Relaxed structures: Pm-3m VIr3(110) on F-43m ErNiSb(110)

4 cells of VIr3(110) on 3 of ErNiSb(110), with [001] along [1-1-2]; the film is strained by +0.8% and +0.8% in the plane and −0.1% along its normal. The learned potential PET-MAD placed the film on the substrate, for up to three pairs of terminations. DFT then relaxed up to 6 Å on each side of the interface, with the rest of the substrate held and the rest of the film rigid, and the same atoms of each slab alone.

The interface (30 Er, 60 Ir, 30 Ni, 30 Sb and 20 V atoms), relaxed in r2SCAN+rVV10:
170
Lattice="4.4206 6.2516 0 -8.8411 6.2516 0 0 0 48" pbc="T T F"
Sb -6.631 6.313 6.941
Sb -2.211 6.313 6.941
Sb 2.21 6.313 6.941
Er -2.213 3.178 6.996
Er 2.207 3.178 6.996
Er -2.213 9.43 6.996
Ni -0.004 1.495 7.193
Ni -4.424 7.746 7.193
Ni -0.004 7.746 7.193
Sb -4.423 3.139 9.242
Sb -0.002 3.139 9.242
Sb -4.423 9.39 9.242
Er 0 0.001 9.267
Ni -2.211 4.662 9.261
Ni 2.21 4.663 9.261
Er -4.42 6.253 9.267
Er 0 6.253 9.267
Ni -2.211 10.914 9.261
Ni 0 1.563 11.506
Er -2.21 3.126 11.506
Er 2.21 3.126 11.506
Sb -6.631 6.252 11.506
Sb -2.21 6.252 11.506
Sb 2.21 6.252 11.506
Ni -4.421 7.814 11.506
Ni 0 7.815 11.506
Er -2.21 9.377 11.506
Er 0 0 13.717
Sb -4.421 3.126 13.717
Sb 0 3.126 13.717
Ni -6.631 4.689 13.717
Ni -2.21 4.689 13.717
Ni 2.21 4.689 13.717
Er -4.421 6.252 13.717
Er 0 6.252 13.717
Sb -4.421 9.377 13.717
Ni 0 1.563 15.927
Er -2.21 3.126 15.927
Er 2.21 3.126 15.927
Sb -6.631 6.252 15.927
Sb -2.21 6.252 15.927
Sb 2.21 6.252 15.927
Ni -4.421 7.814 15.927
Ni 0 7.815 15.927
Er -2.21 9.377 15.927
Er 0 0 18.137
Sb -4.421 3.126 18.137
Sb 0 3.126 18.137
Ni -6.631 4.689 18.137
Ni -2.21 4.689 18.137
Ni 2.21 4.689 18.137
Er -4.421 6.252 18.137
Er 0 6.252 18.137
Sb -4.421 9.377 18.137
Ni 0 1.563 20.347
Er -2.21 3.126 20.347
Er 2.21 3.126 20.347
Sb -6.631 6.252 20.347
Sb -2.21 6.252 20.347
Sb 2.21 6.252 20.347
Ni -4.421 7.814 20.347
Ni 0 7.815 20.347
Er -2.21 9.377 20.347
Sb 0.024 3.126 22.549
Ni -2.202 4.707 22.522
Ni 2.215 4.691 22.584
Er -4.423 6.259 22.553
Er 0.033 6.256 22.587
Er 4.375 6.263 22.59
Sb -4.417 9.392 22.556
Sb -0.037 9.374 22.559
Ni -2.23 10.938 22.577
Er -2.215 3.106 24.647
Sb -6.683 6.244 24.731
Sb -2.203 6.256 24.733
Ni -4.429 7.848 24.701
Ni 0.008 1.582 24.81
Er 2.239 3.171 24.79
Ni -0.003 7.801 24.797
Er -2.234 9.365 24.855
Sb 2.229 6.269 24.966
Sb -0.078 3.383 26.778
Er -4.51 6.266 26.834
Sb -4.191 3.13 26.895
Ni -2.276 4.751 26.875
Ni -2.024 10.765 27.048
Ni 2.088 4.745 27.165
Sb -4.656 9.373 27.197
Er -0.282 6.442 27.279
Er -8.248 6.692 27.396
Ir 1.153 2.973 29.035
Ir -1.249 9.252 29.043
Ir -1.155 4.389 29.111
Ir -3.22 6.032 29.102
Ir 3.049 6.068 29.114
Ir -5.537 7.619 29.067
Ir 1.204 7.798 29.081
Ir -3.401 10.734 29.11
V -1.036 2.148 30.323
V -5.535 5.31 30.254
V -3.381 8.342 30.309
Ir -3.428 3.778 30.449
V 0.977 5.251 30.354
Ir -7.8 6.862 30.375
Ir -1.092 6.875 30.374
Ir -5.569 9.991 30.459
Ir 1.048 2.953 31.727
Ir -1.161 4.524 31.746
Ir -5.585 7.635 31.743
Ir -1.157 9.195 31.727
Ir -3.362 10.797 31.747
Ir -3.349 6.11 31.761
Ir 3.294 6.079 31.758
Ir 1.046 7.648 31.752
V -3.391 3.733 33.008
V -7.798 6.852 33.013
V -1.136 6.868 32.992
V -5.555 9.984 32.999
Ir -1.152 2.176 33.083
Ir -5.568 5.294 33.078
Ir 1.054 5.297 33.078
Ir -3.375 8.441 33.085
Ir 1.057 2.957 34.396
Ir -1.154 4.52 34.398
Ir -3.364 6.083 34.396
Ir 3.267 6.083 34.396
Ir -5.574 7.646 34.398
Ir 1.057 7.646 34.398
Ir -1.154 9.209 34.396
Ir -3.364 10.771 34.398
V -1.154 2.175 35.739
Ir -3.364 3.739 35.739
V -5.574 5.301 35.739
V 1.056 5.301 35.739
Ir -7.784 6.865 35.739
Ir -1.154 6.865 35.739
V -3.364 8.427 35.739
Ir -5.574 9.991 35.739
Ir 1.057 2.957 37.085
Ir -1.157 4.521 37.085
Ir -3.363 6.083 37.085
Ir 3.267 6.083 37.085
Ir -5.578 7.647 37.085
Ir 1.053 7.647 37.085
Ir -1.153 9.209 37.085
Ir -3.367 10.773 37.085
Ir -1.155 2.176 38.41
V -3.365 3.739 38.408
Ir -5.575 5.301 38.41
Ir 1.055 5.301 38.41
V -7.786 6.864 38.408
V -1.155 6.864 38.408
Ir -3.365 8.427 38.41
V -5.575 9.99 38.408
Ir 1.046 2.962 39.837
Ir -1.15 4.514 39.834
Ir -3.375 6.088 39.837
Ir 3.256 6.088 39.837
Ir -5.57 7.64 39.834
Ir 1.061 7.64 39.834
Ir -1.165 9.214 39.837
Ir -3.36 10.766 39.834
V -1.156 2.175 40.863
Ir -3.364 3.736 40.946
V -5.577 5.301 40.863
V 1.054 5.301 40.863
Ir -7.784 6.862 40.946
Ir -1.153 6.862 40.946
V -3.366 8.426 40.863
Ir -5.574 9.988 40.946

The strained slab of Pm-3m VIr3(110) alone (60 Ir and 20 V atoms), relaxed in r2SCAN+rVV10:
80
Lattice="4.4206 6.2516 0 -8.8411 6.2516 0 0 0 25.6" pbc="T T F"
Ir 0.997 3.008 6.911
Ir -1.117 4.504 6.911
Ir -3.423 6.134 6.911
Ir 3.208 6.134 6.911
Ir -5.538 7.629 6.911
Ir 1.093 7.629 6.911
Ir -1.213 9.26 6.911
Ir -3.328 10.755 6.911
V -1.165 2.193 8.046
V -5.586 5.319 8.046
V 1.045 5.319 8.046
V -3.375 8.445 8.046
Ir -3.375 3.756 8.16
Ir -7.796 6.882 8.16
Ir -1.165 6.882 8.16
Ir -5.585 10.008 8.16
Ir 1.054 2.969 9.499
Ir -1.174 4.544 9.499
Ir -3.367 6.094 9.499
Ir 3.264 6.094 9.499
Ir -5.594 7.67 9.499
Ir 1.036 7.67 9.499
Ir -1.156 9.22 9.499
Ir -3.384 10.796 9.499
Ir -1.165 2.194 10.849
V -3.375 3.756 10.787
Ir -5.586 5.319 10.849
Ir 1.045 5.319 10.849
V -7.796 6.881 10.787
V -1.165 6.881 10.787
Ir -3.376 8.445 10.849
V -5.585 10.007 10.787
Ir 1.045 2.975 12.149
Ir -3.375 6.101 12.149
Ir 3.255 6.101 12.149
Ir -1.165 9.226 12.149
Ir -1.165 4.538 12.151
Ir -5.585 7.663 12.151
Ir 1.045 7.663 12.151
Ir -3.375 10.789 12.151
V -1.165 2.193 13.491
Ir -3.375 3.757 13.491
V -5.586 5.319 13.491
V 1.045 5.319 13.491
Ir -7.796 6.883 13.491
Ir -1.165 6.883 13.491
V -3.375 8.445 13.491
Ir -5.586 10.008 13.491
Ir 1.046 2.975 14.837
Ir -1.169 4.539 14.838
Ir -3.375 6.101 14.837
Ir 3.256 6.101 14.837
Ir -5.589 7.665 14.838
Ir 1.042 7.665 14.838
Ir -1.165 9.226 14.837
Ir -3.379 10.791 14.838
Ir -1.166 2.194 16.163
V -3.376 3.756 16.161
Ir -5.587 5.319 16.163
Ir 1.044 5.319 16.163
V -7.797 6.882 16.161
V -1.166 6.882 16.161
Ir -3.377 8.445 16.163
V -5.587 10.008 16.161
Ir 1.034 2.98 17.589
Ir -1.161 4.532 17.587
Ir -3.386 6.106 17.589
Ir 3.244 6.106 17.589
Ir -5.582 7.658 17.587
Ir 1.049 7.658 17.587
Ir -1.176 9.232 17.589
Ir -3.371 10.784 17.587
V -1.168 2.193 18.616
V -5.588 5.319 18.616
V 1.043 5.318 18.616
V -3.378 8.444 18.616
Ir -3.375 3.754 18.699
Ir -7.796 6.88 18.699
Ir -1.165 6.88 18.699
Ir -5.585 10.006 18.699

The interface (30 Er, 60 Ir, 30 Ni, 30 Sb and 20 V atoms), relaxed in r2SCAN+rVV10:
170
Lattice="4.4206 6.2516 0 -8.8411 6.2516 0 0 0 48" pbc="T T F"
Sb -6.631 6.313 6.91
Sb -2.211 6.313 6.91
Sb 2.21 6.313 6.91
Er -2.213 3.178 6.966
Er 2.207 3.178 6.966
Er -2.213 9.43 6.966
Ni -0.004 1.495 7.162
Ni -4.424 7.746 7.162
Ni -0.004 7.746 7.162
Er 0 0.001 9.236
Sb -4.423 3.139 9.212
Sb -0.002 3.139 9.212
Ni -2.211 4.662 9.231
Ni 2.21 4.663 9.231
Er -4.42 6.253 9.236
Er 0 6.253 9.236
Sb -4.423 9.39 9.212
Ni -2.211 10.914 9.231
Ni 0 1.563 11.476
Er -2.21 3.126 11.476
Er 2.21 3.126 11.476
Sb -6.631 6.252 11.476
Sb -2.21 6.252 11.476
Sb 2.21 6.252 11.476
Ni -4.421 7.814 11.476
Ni 0 7.815 11.476
Er -2.21 9.377 11.476
Er 0 0 13.686
Sb -4.421 3.126 13.686
Sb 0 3.126 13.686
Ni -6.631 4.689 13.686
Ni -2.21 4.689 13.686
Ni 2.21 4.689 13.686
Er -4.421 6.252 13.686
Er 0 6.252 13.686
Sb -4.421 9.377 13.686
Ni 0 1.563 15.896
Er -2.21 3.126 15.896
Er 2.21 3.126 15.896
Sb -6.631 6.252 15.896
Sb -2.21 6.252 15.896
Sb 2.21 6.252 15.896
Ni -4.421 7.814 15.896
Ni 0 7.815 15.896
Er -2.21 9.377 15.896
Er 0 0 18.107
Sb -4.421 3.126 18.107
Sb 0 3.126 18.107
Ni -6.631 4.689 18.107
Ni -2.21 4.689 18.107
Ni 2.21 4.689 18.107
Er -4.421 6.252 18.107
Er 0 6.252 18.107
Sb -4.421 9.377 18.107
Ni 0 1.563 20.317
Er -2.21 3.126 20.317
Er 2.21 3.126 20.317
Sb -6.631 6.252 20.317
Sb -2.21 6.252 20.317
Sb 2.21 6.252 20.317
Ni -4.421 7.814 20.317
Ni 0 7.815 20.317
Er -2.21 9.377 20.317
Ni 2.218 4.672 22.496
Er -8.796 6.247 22.5
Er -4.432 6.22 22.49
Er -0.008 6.244 22.513
Sb -4.4 9.361 22.534
Ni -2.201 10.909 22.524
Sb -4.407 3.116 22.575
Sb -0.047 3.12 22.562
Ni -2.211 4.649 22.582
Sb 2.289 6.307 24.592
Ni -4.387 7.76 24.617
Er 2.157 3.155 24.726
Sb -6.618 6.282 24.717
Sb -2.236 6.274 24.698
Ni -0.027 1.577 24.757
Ni -0.007 7.805 24.762
Er -2.155 9.454 24.846
Er -2.261 3.173 24.992
Er 0.202 5.756 26.544
Sb -4.528 9.205 26.667
Er -4.489 12.112 26.959
Sb 0.009 2.856 27.13
Er -4.343 6.23 27.131
Sb -0.207 8.576 27.344
Ni -1.977 4.737 27.795
Ni -6.517 8.071 27.905
Ni -2.372 9.92 27.879
Ir 2.143 4.299 29.009
Ir -2.13 7.323 29.006
Ir 0.074 1.159 29.147
V -2.204 2.669 29.123
Ir -4.422 4.265 29.083
V -6.632 5.83 29.237
V -4.38 8.927 29.244
V 0.023 5.828 29.312
Ir -2.212 5.007 30.327
Ir -4.391 6.629 30.291
Ir 2.268 6.613 30.331
Ir -4.414 11.265 30.26
Ir 0.024 3.498 30.436
Ir -6.588 8.207 30.408
Ir 0.041 8.164 30.413
Ir -2.184 9.676 30.391
Ir -2.18 2.691 31.729
V -4.398 4.261 31.743
V 2.228 4.264 31.691
Ir -6.597 5.809 31.741
V -2.205 7.383 31.708
V 0.022 1.132 31.773
Ir 0.02 5.826 31.78
Ir -4.391 8.953 31.77
Ir -2.201 5.04 33.047
Ir 2.249 6.606 33.05
Ir 0.027 3.473 33.072
Ir -4.392 6.596 33.054
Ir -6.608 8.168 33.068
Ir 0.023 8.176 33.06
Ir -2.186 9.727 33.07
Ir -4.395 11.294 33.052
Ir 0.025 1.133 34.407
V -2.185 2.695 34.407
Ir -4.395 4.258 34.407
Ir 2.236 4.258 34.407
V -6.606 5.82 34.407
V 0.025 5.82 34.407
Ir -2.185 7.384 34.407
V -4.396 8.946 34.407
Ir 0.025 3.476 35.75
Ir -2.185 5.039 35.748
Ir -4.395 6.602 35.75
Ir 2.236 6.602 35.75
Ir -6.606 8.165 35.748
Ir 0.025 8.165 35.748
Ir -2.185 9.728 35.75
Ir -4.396 11.291 35.748
V 0.027 1.13 37.124
Ir -2.186 2.696 37.07
V -4.394 4.256 37.124
V 2.237 4.256 37.124
Ir -6.606 5.821 37.07
Ir 0.024 5.821 37.07
V -2.183 7.382 37.124
Ir -4.396 8.947 37.07
Ir 0.029 3.472 38.407
Ir -2.193 5.042 38.406
Ir -4.391 6.598 38.407
Ir 2.24 6.598 38.407
Ir -6.613 8.168 38.406
Ir 0.018 8.168 38.406
Ir -2.181 9.723 38.407
Ir -4.403 11.294 38.406
Ir 0.026 1.132 39.738
Ir -4.395 4.258 39.738
Ir 2.236 4.258 39.738
Ir -2.185 7.384 39.738
V -2.183 2.696 39.882
V -6.603 5.822 39.882
V 0.028 5.822 39.882
V -4.393 8.947 39.882
Ir -0.017 3.506 40.999
Ir -2.138 5.005 40.996
Ir -4.438 6.632 40.999
Ir 2.193 6.632 40.999
Ir -6.559 8.131 40.996
Ir 0.072 8.131 40.996
Ir -2.227 9.758 40.999
Ir -4.349 11.257 40.996

The strained slab of Pm-3m VIr3(110) alone (60 Ir and 20 V atoms), relaxed in r2SCAN+rVV10:
80
Lattice="4.4206 6.2516 0 -8.8411 6.2516 0 0 0 25.6" pbc="T T F"
Ir 0.04 1.092 6.907
Ir -4.381 4.218 6.907
Ir 2.25 4.218 6.907
Ir -2.171 7.344 6.907
V -2.17 2.655 6.996
V -6.59 5.781 6.996
V 0.042 5.781 6.996
V -4.379 8.907 6.996
Ir 0.027 3.446 7.999
Ir -2.158 4.99 8
Ir -4.394 6.572 7.999
Ir 2.237 6.572 7.999
Ir -6.578 8.116 8
Ir 0.053 8.116 8
Ir -2.184 9.697 7.999
Ir -4.368 11.242 8
Ir -2.17 2.656 9.431
Ir -6.591 5.782 9.431
Ir 0.04 5.782 9.431
Ir -4.381 8.908 9.431
V 0.043 1.093 9.454
V -4.378 4.219 9.454
V 2.252 4.219 9.454
V -2.168 7.345 9.454
Ir 0.042 3.436 10.761
Ir -2.172 5.001 10.761
Ir -4.378 6.561 10.761
Ir 2.253 6.561 10.761
Ir -6.593 8.127 10.761
Ir 0.038 8.127 10.761
Ir -2.168 9.687 10.761
Ir -4.382 11.253 10.761
Ir 0.041 1.093 12.109
V -2.169 2.655 12.109
Ir -4.379 4.219 12.109
Ir 2.252 4.219 12.109
V -6.59 5.781 12.109
V 0.041 5.781 12.109
Ir -2.169 7.345 12.109
V -4.38 8.907 12.109
Ir -2.169 5 13.45
Ir -6.59 8.126 13.45
Ir 0.041 8.126 13.45
Ir -4.379 11.252 13.45
Ir 0.041 3.437 13.451
Ir -4.379 6.563 13.451
Ir 2.252 6.563 13.451
Ir -2.169 9.688 13.451
V 0.043 1.091 14.826
Ir -2.17 2.656 14.772
V -4.378 4.217 14.826
V 2.253 4.217 14.826
Ir -6.59 5.782 14.772
Ir 0.041 5.782 14.772
V -2.167 7.342 14.826
Ir -4.38 8.908 14.772
Ir 0.046 3.432 16.109
Ir -2.177 5.003 16.108
Ir -4.375 6.558 16.109
Ir 2.256 6.558 16.109
Ir -6.597 8.128 16.108
Ir 0.034 8.128 16.108
Ir -2.165 9.684 16.109
Ir -4.387 11.254 16.108
Ir 0.042 1.093 17.44
Ir -4.379 4.219 17.44
Ir 2.252 4.219 17.44
Ir -2.168 7.344 17.44
V -2.167 2.656 17.584
V -6.587 5.782 17.584
V 0.044 5.782 17.584
V -4.377 8.908 17.584
Ir -0.001 3.466 18.701
Ir -2.122 4.966 18.698
Ir -4.421 6.592 18.701
Ir 2.209 6.592 18.701
Ir -6.543 8.092 18.698
Ir 0.088 8.092 18.698
Ir -2.211 9.718 18.701
Ir -4.333 11.217 18.698
